Relaxed structures from a DFT study of interstitial H in a stack of monoclinic HfO2(010) between Mo(110) electrodes with 5.6 more O per nm²

They can include metastable forms and reference structures, such as a clean host or a free molecule. Learned potentials proposed many of the starting structures, and made any amorphous part.

A periodic cell (HHf56Mo75O124), relaxed in r2SCAN:
256
Lattice="10.59 0 0 -1.6816 10.0883 0 -0.1836 -0.7258 30.254" pbc="T T T"
Mo 4.965 2.484 0.05
Mo 7.85 5.637 0.014
Mo 7.553 0.496 0.103
Mo 7.623 3.082 0.09
Mo -0.212 3.833 0.125
Mo -0.076 6.46 0.067
Mo 8.109 8.354 0.065
Mo 0.182 9.115 0.116
Mo 3.737 3.435 2.137
Mo 3.98 6.124 2.124
Mo 4.218 8.786 2.119
Mo 0.761 0.048 2.164
Mo 3.471 0.719 2.175
Mo 6.164 1.385 2.155
Mo 8.945 2.092 2.24
Mo 1.008 2.719 2.174
Mo 6.433 4.106 2.245
Mo 9.126 4.777 2.245
Mo 1.286 5.449 2.22
Mo 6.656 6.783 2.208
Mo -1.186 7.421 2.224
Mo 1.517 8.101 2.205
Mo 6.975 9.494 2.155
Mo 7.402 0.403 4.38
Mo 10.107 1.065 4.399
Mo 2.239 1.747 4.386
Mo 4.938 2.418 4.366
Mo 7.659 3.094 4.394
Mo -0.207 3.767 4.421
Mo 2.505 4.459 4.39
Mo 5.189 5.113 4.405
Mo 7.926 5.784 4.427
Mo 0.054 6.455 4.449
Mo 2.772 7.146 4.391
Mo 5.469 7.803 4.394
Mo 8.194 8.475 4.436
Mo 0.3 9.133 4.426
Mo 3.01 9.81 4.373
Mo 6.163 1.387 6.518
Mo 6.407 4.095 6.544
Mo 3.479 0.762 6.575
Mo 8.908 2.07 6.592
Mo 1.024 2.757 6.567
Mo 3.703 3.443 6.62
Mo 9.174 4.778 6.621
Mo 1.28 5.473 6.631
Mo 6.702 6.794 6.637
Mo 4.248 8.795 6.603
Mo 6.969 9.473 6.633
Mo 0.768 0.049 6.655
Mo 3.986 6.129 6.663
Mo -1.19 7.437 6.704
Mo 1.564 8.174 6.665
Mo 7.296 0.375 8.708
Mo 4.992 2.431 8.655
Mo 7.636 2.953 8.713
Mo 7.833 5.604 8.706
Mo 0.289 9.2 8.725
Mo 10.172 1.248 8.779
Mo 2.219 1.725 8.797
Mo -0.18 3.907 8.847
Mo 2.377 4.295 8.825
Mo 5.289 5.073 8.825
Mo 4.732 -0.181 8.869
Mo 0.138 6.525 8.936
Mo 2.779 7.208 8.853
Mo 5.588 7.79 8.865
Mo 8.039 8.605 8.977
O 3.537 5.411 10.028
O 9.418 5.431 10.172
O -0.849 8.039 10.171
O 9.959 0.053 10.361
O -0.239 2.634 10.522
O 2.402 2.898 10.537
O 4.28 7.672 10.537
O 6.529 5.284 10.606
O 1.443 7.161 10.635
O 6.897 7.919 10.61
O 2.143 0.233 10.678
O 5.022 2.829 10.65
O 7.772 2.919 10.686
O 4.757 -0.114 10.799
O 7.314 0.288 10.768
Hf 3.721 1.443 11.462
Hf 8.883 1.378 11.505
Hf 8.052 6.414 11.516
Hf 2.97 6.45 11.715
Hf 0.217 8.686 11.883
Hf 1.001 3.434 11.981
Hf 6.341 3.622 11.976
Hf 5.454 8.771 11.97
O 2.611 4.71 12.635
O 7.96 4.808 12.747
O 8.759 -0.255 12.828
H 3.431 -0.215 12.855
O -1.202 7.367 12.867
O 2.256 2.216 13.087
O -0.39 2.255 13.059
O 4.888 2.294 13.1
O 6.726 7.314 13.099
O 4.093 7.402 13.121
O 1.488 7.486 13.14
O 7.544 2.306 13.157
O 0.066 4.776 13.296
O 5.285 4.822 13.332
O 0.97 -0.317 13.373
O 6.127 -0.243 13.437
Hf 3.665 3.68 14.11
Hf 8.973 3.683 14.104
Hf 8.138 8.716 14.081
Hf 2.864 8.743 14.23
Hf 0.152 6.441 14.526
Hf 0.978 1.366 14.579
Hf 6.261 1.445 14.58
Hf 5.459 6.458 14.561
O 3.704 5.417 15.231
O 9.039 5.408 15.226
O 9.877 0.325 15.27
O 4.508 0.388 15.267
O 2.401 2.795 15.598
O 7.713 2.82 15.633
O -1.045 7.83 15.631
O 6.881 7.853 15.612
O -0.236 2.801 15.667
O 5.044 2.839 15.696
O 1.581 7.838 15.658
O 4.216 7.868 15.693
O 1.068 5.389 15.999
O 6.374 5.393 16.025
O 1.9 0.349 16.068
O 7.191 0.363 16.052
Hf 3.617 1.438 16.748
Hf 8.932 1.416 16.706
Hf 2.798 6.448 16.73
Hf 8.102 6.464 16.7
Hf 1.038 3.668 17.14
Hf 6.35 3.676 17.159
Hf 0.21 8.702 17.153
Hf 5.518 8.726 17.162
O 3.623 -0.318 17.835
O 8.921 -0.312 17.831
O 2.781 4.714 17.812
O 8.086 4.733 17.813
O -0.38 2.286 18.189
O 4.915 2.287 18.21
O -1.217 7.338 18.175
O 4.078 7.331 18.201
O 2.258 2.291 18.276
O 7.563 2.287 18.275
O 1.431 7.318 18.284
O 6.729 7.326 18.268
O 0.141 4.73 18.633
O 5.433 4.733 18.647
O 0.988 -0.324 18.657
O 6.28 -0.323 18.66
Hf 3.697 3.688 19.318
Hf 8.991 3.681 19.3
Hf 2.854 8.721 19.312
Hf 8.153 8.722 19.306
Hf 0.984 1.409 19.746
Hf 6.287 1.417 19.749
Hf 5.438 6.471 19.743
Hf 0.149 6.454 19.752
O 4.546 0.364 20.422
O 9.839 0.369 20.41
O 3.693 5.423 20.405
O 8.989 5.423 20.393
O 2.421 2.802 20.794
O 7.712 2.814 20.777
O 1.575 7.86 20.793
O 6.866 7.866 20.781
O -0.23 2.813 20.856
O 5.063 2.811 20.862
O 4.221 7.849 20.889
O -1.07 7.852 20.864
O 7.196 0.372 21.246
O 1.059 5.41 21.24
O 6.345 5.424 21.233
O 1.897 0.372 21.254
Hf 3.638 1.414 21.905
Hf 8.935 1.431 21.899
Hf 2.792 6.475 21.918
Hf 8.083 6.479 21.892
Hf 1.061 3.657 22.333
Hf 6.348 3.685 22.32
Hf 0.22 8.716 22.339
Hf 5.499 8.725 22.349
O 3.63 -0.306 23.042
O 8.928 -0.3 23.02
O 2.798 4.727 22.995
O 8.091 4.737 22.966
O -0.358 2.273 23.374
O 4.918 2.285 23.371
O 7.569 2.294 23.419
O -1.219 7.35 23.382
O 1.427 7.33 23.431
O 4.062 7.346 23.429
O 6.716 7.334 23.435
O 2.28 2.284 23.48
O 6.256 -0.305 23.824
O 0.156 4.727 23.807
O 5.44 4.727 23.826
O 1.022 -0.313 23.858
Hf 3.695 3.679 24.48
Hf 8.997 3.696 24.453
Hf 2.866 8.763 24.533
Hf 8.179 8.752 24.473
Hf 6.267 1.448 24.91
Hf 0.161 6.438 24.907
Hf 5.451 6.45 24.935
Hf 1.027 1.396 24.991
O 3.726 5.364 25.631
O 9.003 5.426 25.57
O 9.948 0.319 25.691
O 4.604 0.363 25.734
O 7.677 2.874 25.89
O 1.596 7.802 25.92
O 6.927 7.87 25.912
O -0.271 2.813 25.984
O 5.074 2.826 26.011
O 2.375 2.878 25.996
O -1.024 7.854 26.087
O 4.25 7.776 26.183
O 7.291 0.339 26.266
O 1.026 5.41 26.435
O 6.395 5.476 26.418
O 2.084 0.363 26.476
Hf 8.875 1.519 27.038
Hf 2.783 6.367 27.125
Hf 8.156 6.505 27.124
Hf 3.678 1.67 27.15
Hf 0.3 8.65 27.435
Hf 5.68 8.759 27.376
Hf 6.413 3.742 27.517
Hf 0.87 3.615 27.579
O 8.075 4.837 28.232
O 7.387 2.189 28.323
O 8.698 -0.09 28.39
O 1.974 7.802 28.446
O -0.466 2.239 28.491
O 2.16 2.346 28.517
O 4.718 3.058 28.504
O 2.138 4.943 28.538
O 6.802 7.386 28.488
O -0.887 7.203 28.647
O 3.931 0.479 28.839
O 4.21 6.067 28.833
O 1.095 -0.274 28.928
O 4.492 8.792 29.035
Mo 9.919 0.377 30.075
Mo 2.126 1.004 30.2
Mo 2.173 3.665 30.233
Mo 5.01 4.462 30.171
Mo 2.469 6.345 30.173
Mo 5.386 7.068 30.179
Mo 2.659 9.001 30.19

A periodic cell (HHf56Mo75O124), relaxed in r2SCAN:
256
Lattice="10.59 0 0 -1.6816 10.0883 0 -0.1836 -0.7258 30.254" pbc="T T T"
Mo 4.969 2.477 0.044
Mo 7.855 5.635 0.006
Mo 7.555 0.485 0.1
Mo 7.621 3.078 0.083
Mo -0.224 3.827 0.117
Mo -0.073 6.448 0.067
Mo 8.111 8.342 0.06
Mo 0.183 9.106 0.109
Mo 6.165 1.379 2.141
Mo 3.738 3.431 2.134
Mo 3.983 6.118 2.118
Mo 4.214 8.781 2.114
Mo 6.975 9.485 2.146
Mo 0.759 0.035 2.156
Mo 3.47 0.713 2.161
Mo 8.946 2.086 2.235
Mo 1.012 2.705 2.162
Mo 6.433 4.099 2.236
Mo 9.122 4.767 2.239
Mo 1.285 5.439 2.208
Mo 6.652 6.776 2.205
Mo -1.19 7.411 2.217
Mo 1.515 8.096 2.199
Mo 7.403 0.399 4.379
Mo 10.104 1.064 4.385
Mo 2.24 1.739 4.373
Mo 4.941 2.409 4.367
Mo 7.652 3.09 4.378
Mo -0.206 3.766 4.421
Mo 2.511 4.448 4.368
Mo 5.186 5.102 4.395
Mo 7.914 5.773 4.42
Mo 0.039 6.442 4.426
Mo 2.763 7.126 4.399
Mo 5.466 7.791 4.385
Mo 8.181 8.469 4.42
Mo 0.295 9.127 4.409
Mo 3.015 9.802 4.363
Mo 6.19 1.38 6.509
Mo 1.051 2.764 6.526
Mo 0.756 0.029 6.635
Mo 3.483 0.732 6.59
Mo 8.911 2.054 6.595
Mo 3.724 3.441 6.623
Mo 6.406 4.097 6.559
Mo 9.157 4.76 6.607
Mo 6.668 6.779 6.618
Mo 1.525 8.153 6.618
Mo 4.239 8.812 6.616
Mo 6.946 9.449 6.617
Mo 1.261 5.469 6.669
Mo 3.963 6.121 6.652
Mo -1.214 7.414 6.663
Mo 10.198 1.282 8.672
Mo 2.239 1.738 8.743
Mo 5.021 2.367 8.673
Mo 7.611 2.947 8.669
Mo 7.878 5.647 8.731
Mo 0.218 9.16 8.705
Mo 3.067 9.865 8.697
Mo 7.373 0.404 8.832
Mo 2.421 4.291 8.808
Mo 0.083 6.508 8.836
Mo 5.438 7.765 8.822
Mo -0.183 3.866 8.851
Mo 5.301 5.089 8.859
Mo 2.713 7.229 8.853
Mo 8.008 8.433 8.931
O 9.264 0.112 9.971
O 3.533 5.473 10.051
O 9.45 5.427 10.167
O 3.998 7.972 10.543
O -1.165 8.184 10.525
O 2.369 0.129 10.574
O -0.229 2.518 10.568
O 2.388 2.881 10.557
O 5.02 3 10.613
O 6.593 5.318 10.598
O 1.316 7.174 10.638
O 6.75 7.885 10.562
O 7.774 2.946 10.673
O 6.991 0.39 10.96
Hf 3.745 1.582 11.333
Hf 8.797 1.424 11.547
Hf 8.112 6.526 11.486
Hf 2.888 6.475 11.708
Hf 0.225 8.653 11.914
Hf 0.978 3.429 11.991
Hf 6.388 3.695 11.97
Hf 5.471 8.748 11.972
O 2.635 4.698 12.616
O 8.868 -0.295 12.706
O 3.641 -0.173 12.74
O 8.027 4.84 12.716
O 4.909 2.306 13.045
O -1.153 7.332 12.996
O 2.261 2.2 13.086
O -0.417 2.262 13.076
O 6.779 7.319 13.112
O 4.134 7.361 13.082
O 7.556 2.322 13.155
O 1.524 7.43 13.172
O 0.106 4.758 13.345
O 1.006 -0.295 13.396
H 3.265 0.438 13.396
O 5.34 4.811 13.378
O 6.28 -0.317 13.566
Hf 3.682 3.693 14.103
Hf 8.974 3.723 14.114
Hf 8.168 8.715 14.097
Hf 2.948 8.684 14.274
Hf 0.946 1.395 14.603
Hf 6.272 1.446 14.579
Hf 0.168 6.451 14.554
Hf 5.499 6.458 14.568
O 4.496 0.39 15.233
O 3.709 5.427 15.22
O 9.846 0.344 15.254
O 9.049 5.417 15.257
O 2.401 2.805 15.591
O 7.708 2.827 15.629
O 6.903 7.862 15.622
O -0.243 2.813 15.694
O 5.043 2.835 15.69
O -1.03 7.848 15.668
O 1.609 7.842 15.675
O 4.256 7.845 15.713
O 1.078 5.394 16.041
O 6.383 5.401 16.045
O 1.893 0.363 16.075
O 7.171 0.393 16.102
Hf 3.623 1.443 16.745
Hf 8.926 1.43 16.726
Hf 8.116 6.473 16.727
Hf 2.813 6.433 16.752
Hf 1.046 3.67 17.159
Hf 6.355 3.676 17.164
Hf 0.227 8.71 17.169
Hf 5.538 8.735 17.18
O 3.649 -0.314 17.826
O 8.943 -0.31 17.832
O 2.801 4.705 17.821
O 8.094 4.732 17.824
O -0.372 2.287 18.204
O 4.926 2.287 18.207
O -1.2 7.338 18.196
O 4.092 7.333 18.211
O 2.272 2.286 18.279
O 7.572 2.292 18.283
O 1.447 7.322 18.296
O 6.744 7.331 18.281
O 1.007 -0.323 18.671
O 6.301 -0.329 18.682
O 0.156 4.729 18.652
O 5.445 4.733 18.655
Hf 3.712 3.681 19.331
Hf 9.001 3.685 19.315
Hf 2.866 8.722 19.322
Hf 8.168 8.724 19.322
Hf 0.995 1.413 19.757
Hf 6.297 1.417 19.759
Hf 0.161 6.458 19.765
Hf 5.448 6.471 19.753
O 4.551 0.369 20.423
O 9.848 0.372 20.416
O 3.704 5.422 20.411
O 9 5.426 20.403
O 2.429 2.802 20.798
O 7.721 2.814 20.783
O 1.585 7.862 20.8
O 6.875 7.868 20.789
O -0.222 2.814 20.866
O 5.073 2.811 20.866
O 4.228 7.849 20.894
O -1.062 7.856 20.873
O 1.068 5.411 21.248
O 6.354 5.423 21.239
O 1.904 0.373 21.262
O 7.203 0.374 21.254
Hf 3.644 1.412 21.914
Hf 8.943 1.432 21.91
Hf 2.801 6.474 21.926
Hf 8.09 6.48 21.903
Hf 1.069 3.658 22.342
Hf 6.356 3.685 22.328
Hf 0.228 8.717 22.349
Hf 5.506 8.725 22.356
O 3.639 -0.308 23.046
O 8.936 -0.301 23.025
O 2.807 4.725 23
O 8.097 4.737 22.971
O -0.35 2.272 23.381
O 4.926 2.284 23.372
O 7.577 2.293 23.422
O -1.211 7.349 23.386
O 1.436 7.328 23.435
O 4.071 7.344 23.431
O 6.724 7.333 23.438
O 2.288 2.282 23.482
O 6.262 -0.305 23.825
O 0.162 4.727 23.809
O 5.446 4.726 23.828
O 1.03 -0.313 23.862
Hf 3.702 3.676 24.487
Hf 9.005 3.695 24.46
Hf 2.874 8.76 24.541
Hf 8.187 8.751 24.48
Hf 6.273 1.446 24.913
Hf 0.168 6.437 24.913
Hf 5.458 6.448 24.939
Hf 1.034 1.397 24.997
O 3.732 5.362 25.633
O 9.01 5.425 25.572
O 9.956 0.316 25.695
O 4.612 0.36 25.734
O 7.682 2.871 25.889
O 1.599 7.801 25.921
O 6.932 7.867 25.913
O -0.266 2.811 25.987
O 5.079 2.823 26.01
O 2.38 2.876 25.995
O -1.019 7.853 26.085
O 4.254 7.775 26.18
O 7.3 0.333 26.259
O 1.033 5.405 26.434
O 6.402 5.472 26.415
O 2.09 0.361 26.475
Hf 8.878 1.515 27.037
Hf 2.785 6.363 27.126
Hf 8.162 6.503 27.127
Hf 3.683 1.666 27.155
Hf 0.302 8.651 27.437
Hf 5.684 8.757 27.376
Hf 6.417 3.74 27.516
Hf 0.872 3.612 27.588
O 8.081 4.829 28.226
O 7.386 2.179 28.316
O 8.701 -0.096 28.387
O 1.97 7.796 28.446
O -0.462 2.229 28.489
O 2.165 2.339 28.516
O 4.72 3.056 28.499
O 2.142 4.939 28.537
O 6.8 7.378 28.483
O -0.889 7.202 28.64
O 3.944 0.47 28.832
O 4.213 6.062 28.824
O 1.093 -0.275 28.925
O 4.492 8.787 29.028
Mo 9.918 0.372 30.073
Mo 2.106 1.004 30.211
Mo 2.18 3.659 30.236
Mo 5.009 4.453 30.165
Mo 2.482 6.337 30.169
Mo 5.386 7.065 30.173
Mo 2.661 8.991 30.184

A periodic cell (HHf56Mo75O124), relaxed in r2SCAN:
256
Lattice="10.59 0 0 -1.6816 10.0883 0 -0.1836 -0.7258 30.254" pbc="T T T"
Mo 4.971 2.479 0.045
Mo 7.862 5.639 0.007
Mo 7.558 0.488 0.103
Mo 7.629 3.084 0.087
Mo -0.216 3.834 0.12
Mo -0.064 6.454 0.066
Mo 8.112 8.349 0.069
Mo 0.186 9.113 0.112
Mo 6.173 1.382 2.141
Mo 3.75 3.434 2.134
Mo 3.992 6.12 2.119
Mo 4.225 8.785 2.111
Mo 6.984 9.49 2.148
Mo 0.77 0.042 2.16
Mo 3.477 0.717 2.163
Mo 8.957 2.09 2.234
Mo 1.021 2.712 2.168
Mo 6.445 4.102 2.236
Mo 9.133 4.773 2.239
Mo 1.294 5.443 2.213
Mo 6.662 6.779 2.206
Mo -1.181 7.416 2.219
Mo 1.525 8.098 2.201
Mo 7.417 0.405 4.376
Mo 10.116 1.067 4.389
Mo 2.256 1.747 4.374
Mo 4.95 2.414 4.365
Mo 7.666 3.095 4.38
Mo -0.195 3.765 4.423
Mo 2.519 4.455 4.377
Mo 5.196 5.104 4.396
Mo 7.929 5.775 4.425
Mo 0.053 6.444 4.43
Mo 2.776 7.136 4.394
Mo 5.48 7.794 4.383
Mo 8.198 8.47 4.42
Mo 0.308 9.131 4.411
Mo 3.029 9.807 4.361
Mo 6.211 1.382 6.51
Mo 1.072 2.765 6.533
Mo 0.78 0.032 6.639
Mo 3.505 0.742 6.584
Mo 8.926 2.06 6.598
Mo 3.739 3.438 6.632
Mo 6.415 4.088 6.554
Mo 9.181 4.768 6.617
Mo 6.687 6.776 6.612
Mo 1.533 8.137 6.62
Mo 4.257 8.811 6.6
Mo 6.969 9.448 6.612
Mo 1.282 5.462 6.661
Mo 3.976 6.128 6.652
Mo -1.189 7.423 6.678
Mo 3.068 9.845 8.64
Mo 10.214 1.287 8.662
Mo 5.04 2.369 8.707
Mo 7.604 2.943 8.678
Mo 7.878 5.625 8.722
Mo 0.257 9.187 8.732
Mo 7.407 0.383 8.825
Mo 2.255 1.731 8.772
Mo 2.433 4.297 8.813
Mo 5.3 5.096 8.822
Mo 5.467 7.784 8.817
Mo -0.178 3.891 8.851
Mo 0.092 6.533 8.923
Mo 2.713 7.24 8.874
Mo 8.024 8.432 8.897
O 9.339 0.085 9.979
O 3.578 5.436 10.054
O 9.449 5.397 10.202
O -0.938 8.12 10.277
O -0.225 2.521 10.548
O 2.413 2.893 10.549
O 4.093 7.899 10.534
O 2.141 0.246 10.639
O 6.553 5.275 10.618
O 6.843 7.853 10.577
O 5.025 2.802 10.687
O 7.781 2.939 10.686
O 1.384 7.106 10.668
O 7.041 0.363 10.941
Hf 8.822 1.409 11.52
Hf 3.682 1.474 11.464
Hf 8.1 6.428 11.495
Hf 2.956 6.431 11.716
Hf 0.332 8.666 11.877
Hf 5.533 8.719 11.932
Hf 0.994 3.417 11.953
Hf 6.363 3.64 11.966
O 2.126 9.702 12.45
O 2.64 4.671 12.63
O 8.006 4.802 12.736
O 7.246 9.776 12.686
O -1.141 7.344 12.91
O -0.384 2.232 13.065
O 2.275 2.183 13.057
O 4.911 2.277 13.115
O 6.806 7.295 13.129
O 4.191 7.368 13.063
O 7.574 2.294 13.157
O 1.556 7.333 13.199
O 0.085 4.74 13.322
O 5.329 4.8 13.371
O -0.607 9.735 13.422
O 6.363 -0.293 13.54
Hf 3.69 3.678 14.106
Hf 8.981 3.679 14.107
Hf 8.187 8.704 14.081
Hf 2.994 8.795 14.055
Hf 0.115 6.428 14.473
Hf 0.99 1.359 14.561
Hf 6.29 1.456 14.592
Hf 5.491 6.461 14.567
O 9.878 0.337 15.249
O 4.531 0.375 15.235
O 3.714 5.414 15.229
O 9.029 5.395 15.24
H 1.174 9.024 15.446
O 2.404 2.772 15.586
O 7.72 2.82 15.635
O 6.889 7.865 15.62
O 1.522 8.092 15.585
O -0.216 2.813 15.678
O 5.049 2.833 15.718
O -1.047 7.818 15.69
O 4.219 7.839 15.695
O 1.943 0.277 16.03
O 6.378 5.398 16.049
O 1.096 5.506 16.011
O 7.189 0.389 16.102
Hf 3.635 1.429 16.742
Hf 8.941 1.417 16.72
Hf 2.833 6.447 16.734
Hf 8.098 6.467 16.714
Hf 1.044 3.701 17.128
Hf 6.354 3.675 17.173
Hf 5.513 8.727 17.157
Hf 0.125 8.701 17.293
O 8.93 -0.313 17.834
O 2.82 4.733 17.782
O 8.09 4.738 17.828
O 3.582 -0.301 17.876
O -0.374 2.306 18.193
O 4.913 2.279 18.215
O -1.252 7.347 18.234
O 4.064 7.335 18.212
O 2.25 2.319 18.257
O 7.57 2.29 18.282
O 1.408 7.327 18.252
O 6.711 7.334 18.281
O 0.154 4.744 18.627
O 0.947 -0.286 18.686
O 6.276 -0.323 18.663
O 5.437 4.73 18.657
Hf 3.704 3.685 19.326
Hf 8.99 3.684 19.312
Hf 2.855 8.732 19.326
Hf 8.113 8.735 19.352
Hf 6.291 1.417 19.761
Hf 0.978 1.454 19.77
Hf 0.145 6.447 19.779
Hf 5.432 6.47 19.756
O 4.555 0.366 20.436
O 9.832 0.393 20.426
O 3.684 5.425 20.399
O 8.999 5.424 20.408
O 2.419 2.81 20.789
O 7.711 2.818 20.78
O 1.568 7.858 20.778
O 6.854 7.869 20.797
O -0.23 2.832 20.865
O 5.06 2.818 20.858
O -1.079 7.862 20.875
O 4.216 7.851 20.894
O 1.896 0.38 21.246
O 7.196 0.372 21.249
O 1.06 5.411 21.248
O 6.345 5.426 21.235
Hf 3.636 1.418 21.916
Hf 8.927 1.441 21.924
Hf 2.791 6.481 21.93
Hf 8.081 6.482 21.914
Hf 6.344 3.689 22.331
Hf 1.061 3.665 22.356
Hf 0.214 8.727 22.351
Hf 5.492 8.729 22.366
O 3.627 -0.303 23.042
O 8.922 -0.295 23.03
O 2.802 4.73 22.996
O 8.089 4.739 22.971
O -0.359 2.282 23.379
O 4.918 2.29 23.368
O 7.565 2.299 23.421
O 1.425 7.334 23.423
O 6.716 7.336 23.436
O -1.219 7.356 23.386
O 4.062 7.351 23.429
O 2.28 2.287 23.476
O 6.25 -0.295 23.822
O 0.157 4.736 23.81
O 5.441 4.732 23.825
O 1.02 -0.302 23.853
Hf 3.698 3.681 24.491
Hf 8.999 3.703 24.47
Hf 2.868 8.767 24.545
Hf 8.182 8.757 24.486
Hf 6.268 1.452 24.922
Hf 0.164 6.447 24.92
Hf 5.455 6.452 24.948
Hf 1.033 1.402 25.007
O 3.729 5.369 25.628
O 9.007 5.435 25.57
O 9.955 0.324 25.693
O 4.607 0.367 25.732
O 7.678 2.877 25.888
O 1.596 7.806 25.914
O 6.929 7.871 25.911
O -0.269 2.819 25.988
O 5.075 2.831 26.008
O 2.379 2.881 25.987
O -1.02 7.864 26.081
O 4.251 7.783 26.175
O 7.298 0.336 26.255
O 1.029 5.412 26.436
O 6.4 5.476 26.415
O 2.086 0.366 26.472
Hf 8.875 1.52 27.042
Hf 2.785 6.367 27.132
Hf 8.164 6.512 27.135
Hf 3.678 1.676 27.16
Hf 0.304 8.655 27.446
Hf 5.683 8.762 27.382
Hf 6.416 3.748 27.526
Hf 0.861 3.625 27.602
O 8.084 4.832 28.221
O 7.38 2.181 28.314
O 8.704 -0.093 28.381
O 1.98 7.803 28.435
O -0.467 2.231 28.493
O 2.16 2.346 28.51
O 4.717 3.06 28.499
O 2.145 4.944 28.537
O 6.803 7.385 28.482
O -0.88 7.206 28.628
O 3.942 0.475 28.828
O 4.216 6.068 28.82
O 1.093 -0.269 28.925
O 4.493 8.794 29.029
Mo 9.919 0.379 30.074
Mo 2.116 1.007 30.208
Mo 2.186 3.662 30.238
Mo 5.015 4.457 30.167
Mo 2.485 6.343 30.171
Mo 5.39 7.067 30.176
Mo 2.66 8.995 30.185
